Relaxed point defects in BaLi2Se2 (P-3m1)

Each is one defect in a periodic cell, named by the atoms that it adds and removes. Nearby atoms may have rearranged, and its site needn't be the most stable one. Unless it was free, the lattice is the bulk crystal's, which may come from another functional.

One interstitial H atom (Ba10HLi20Se20, charge +1), loosely relaxed in r2SCAN:
51
Lattice="6.6998 -3.8682 7.4299 8.9331 0 -7.4299 4.4666 7.7363 7.4299" pbc="T T T"
Li 11.148 -1.383 -2.846
Li 8.971 2.57 -2.747
Se 13.433 -2.579 -1.997
Se 6.744 1.28 -1.991
Se 11.162 1.307 -2.032
Ba 13.383 0.064 -0.148
Ba 4.517 -0.009 -0.015
Ba 8.974 -0.018 0.034
Ba 6.73 3.871 0.031
Ba 11.178 3.877 0.02
Se 6.733 -1.289 2.028
Se 11.268 -1.291 2.029
Se 4.457 2.578 2.014
Se 8.969 2.563 2.012
Se 13.434 2.572 2.009
Se 11.196 6.418 2.032
Se 15.57 -1.156 2.11
H 14.092 -1.024 2.346
Li 8.95 -2.595 2.891
Li 6.741 1.279 2.852
Li 11.217 1.307 2.864
Li 15.667 1.488 2.905
Li 8.951 5.144 2.868
Li 13.426 5.128 2.868
Li 13.056 -2.88 3.003
Li 2.677 1.025 2.986
Li 6.74 -1.292 4.57
Li 11.191 -1.237 4.603
Li 8.973 2.597 4.561
Li 13.417 2.57 4.585
Li 17.909 2.578 4.587
Li 4.535 2.678 4.568
Li 6.74 6.444 4.582
Li 11.229 6.35 4.608
Se 6.732 1.312 5.404
Se 11.196 1.294 5.429
Se 15.659 1.286 5.431
Se 13.434 5.137 5.43
Se 4.497 5.183 5.436
Se 8.972 5.152 5.422
Se 8.953 -2.56 5.453
Ba 8.981 0.05 7.392
Ba 15.668 3.844 7.425
Ba 6.747 3.872 7.438
Ba 4.484 7.725 7.439
Ba 11.193 3.867 7.457
Se 8.962 2.58 9.456
Se 13.436 2.585 9.463
Se 6.735 6.442 9.454
Li 11.19 1.329 10.299
Li 8.982 5.154 10.3

One interstitial H atom (Ba10HLi20Se20, atomic moments summing to 0.6 μB), relaxed in r2SCAN:
51
Lattice="6.6998 -3.8682 7.4299 8.9331 0 -7.4299 4.4666 7.7363 7.4299" pbc="T T T"
Li 11.167 -1.307 -2.857
Li 8.928 2.576 -2.859
Se 13.415 -2.59 -2.017
Se 6.683 1.287 -2.021
Se 11.16 1.289 -2.045
Ba 0.045 0.014 0.01
Ba 4.425 0.013 0.005
Ba 8.925 0.001 -0.022
Ba 13.383 -0.001 -0.03
Ba 11.174 3.864 -0.01
H 2.235 1.29 0.893
Se 6.695 -1.298 1.992
Se 11.159 -1.293 1.988
Se 15.572 -1.259 2.026
Se 4.531 2.603 2.029
Se 8.941 2.574 1.999
Se 13.4 2.566 2.002
Se 11.174 6.443 2.008
Li 8.929 -2.583 2.799
Li 2.236 1.279 2.802
Li 11.165 1.283 2.845
Li 8.938 5.152 2.849
Li 13.373 -2.586 2.854
Li 6.727 1.274 2.852
Li 15.635 1.31 2.855
Li 13.384 5.135 2.859
Li 11.159 -1.294 4.549
Li 6.703 -1.303 4.551
Li 4.476 2.575 4.571
Li 8.939 2.562 4.561
Li 13.396 2.568 4.563
Li 17.89 2.569 4.57
Li 6.711 6.443 4.552
Li 11.154 6.446 4.569
Se 8.934 -2.584 5.344
Se 6.71 1.268 5.407
Se 11.162 1.277 5.406
Se 15.642 1.288 5.408
Se 13.398 5.147 5.413
Se 4.482 5.157 5.416
Se 8.93 5.156 5.409
Ba 8.938 -0.056 7.436
Ba 13.414 -0.001 7.408
Ba 6.71 3.84 7.41
Ba 11.161 3.859 7.413
Ba 15.643 3.865 7.416
Se 8.944 2.557 9.439
Se 13.406 2.576 9.422
Se 6.703 6.36 9.46
Li 11.181 1.307 10.286
Li 8.951 5.125 10.286

One interstitial H atom (Ba19HLi38Se38, charge -1), relaxed in r2SCAN:
96
Lattice="11.1664 -3.8682 -7.4299 -2.2333 11.6045 -7.4299 13.3997 0 7.4299" pbc="T T T"
Se 11.166 6.237 -12.777
Li 8.946 5.113 -11.994
Li 8.943 2.552 -10.292
Li 11.166 6.425 -10.286
Li 15.63 6.434 -10.291
Li 6.704 6.455 -10.294
Se 11.169 1.249 -9.441
Se 8.932 5.14 -9.43
Se 13.407 5.121 -9.43
Se 2.207 9.042 -9.446
Se 6.675 9.021 -9.422
Ba 13.396 7.717 -7.455
Ba 11.318 -3.785 -7.361
Ba 13.399 -0.186 -7.363
Ba 8.908 0.003 -7.438
Ba 11.178 3.825 -7.429
Ba 15.627 3.831 -7.428
Ba 6.688 3.878 -7.44
Ba 8.931 7.734 -7.442
Ba 17.902 7.725 -7.422
Ba 4.437 7.762 -7.422
H 13.395 -2.585 -6.626
Se 4.47 2.576 -5.459
Se 15.81 -1.193 -5.353
Se 13.398 2.542 -5.418
Se 8.904 2.603 -5.418
Se 17.895 2.608 -5.425
Se 2.239 6.405 -5.408
Se 11.165 6.436 -5.436
Se 15.635 6.438 -5.435
Se 6.688 6.458 -5.426
Se 20.129 6.461 -5.41
Se 4.437 10.322 -5.407
Se 8.924 10.31 -5.423
Se 10.987 -1.195 -5.348
Li 13.397 -2.587 -4.771
Li 8.893 -2.545 -4.557
Li 6.681 1.289 -4.57
Li 11.115 1.291 -4.568
Li 15.674 1.293 -4.57
Li 20.101 1.285 -4.585
Li 4.463 5.141 -4.573
Li 13.402 5.131 -4.593
Li 8.926 5.167 -4.588
Li 17.886 5.172 -4.584
Li 2.215 8.967 -4.558
Li 6.688 9.035 -4.573
Li 11.166 9.025 -4.579
Li 15.612 9.023 -4.582
Li 11.145 -1.295 -2.858
Li 15.636 -1.299 -2.863
Li 20.127 -1.302 -2.863
Li 4.426 2.553 -2.894
Li 8.899 2.58 -2.864
Li 13.389 2.56 -2.875
Li 17.868 2.59 -2.871
Li 6.686 6.441 -2.866
Li 11.171 6.463 -2.878
Li 15.625 6.462 -2.879
Li 13.393 10.349 -2.902
Li 6.644 -1.269 -2.838
Li 2.232 6.379 -2.836
Li 8.966 10.33 -2.849
Se 2.23 1.283 -2.22
Se 13.394 -2.593 -2.056
Se 17.889 -2.599 -2.005
Se 6.665 1.293 -2.009
Se 11.137 1.291 -2.007
Se 15.627 1.292 -2.009
Se 20.085 1.296 -2.032
Se 4.457 5.123 -2.012
Se 13.396 5.143 -2.043
Se 8.94 5.181 -2.033
Se 17.86 5.174 -2.025
Se 6.7 9.019 -2.013
Se 11.184 9.046 -2.018
Ba 8.889 -0.003 0.006
Ba 13.382 -0.016 -0.032
Ba 17.857 -0.008 -0.017
Ba 6.716 3.879 -0.013
Ba 11.165 3.866 -0.017
Ba 15.627 3.863 -0.021
Ba 13.394 7.711 -0.013
Ba 8.958 7.772 -0.002
Ba 4.311 0.083 0.071
Se 15.616 -1.314 1.958
Se 20.059 -1.292 2.021
Se 8.964 2.574 2.011
Se 13.388 2.57 1.961
Se 11.154 6.415 2.011
Li 15.624 1.28 2.752
Li 6.728 1.314 2.864
Li 11.177 1.288 2.851
Li 13.396 5.134 2.858
Li 13.43 2.547 4.531
Se 11.193 1.286 5.418
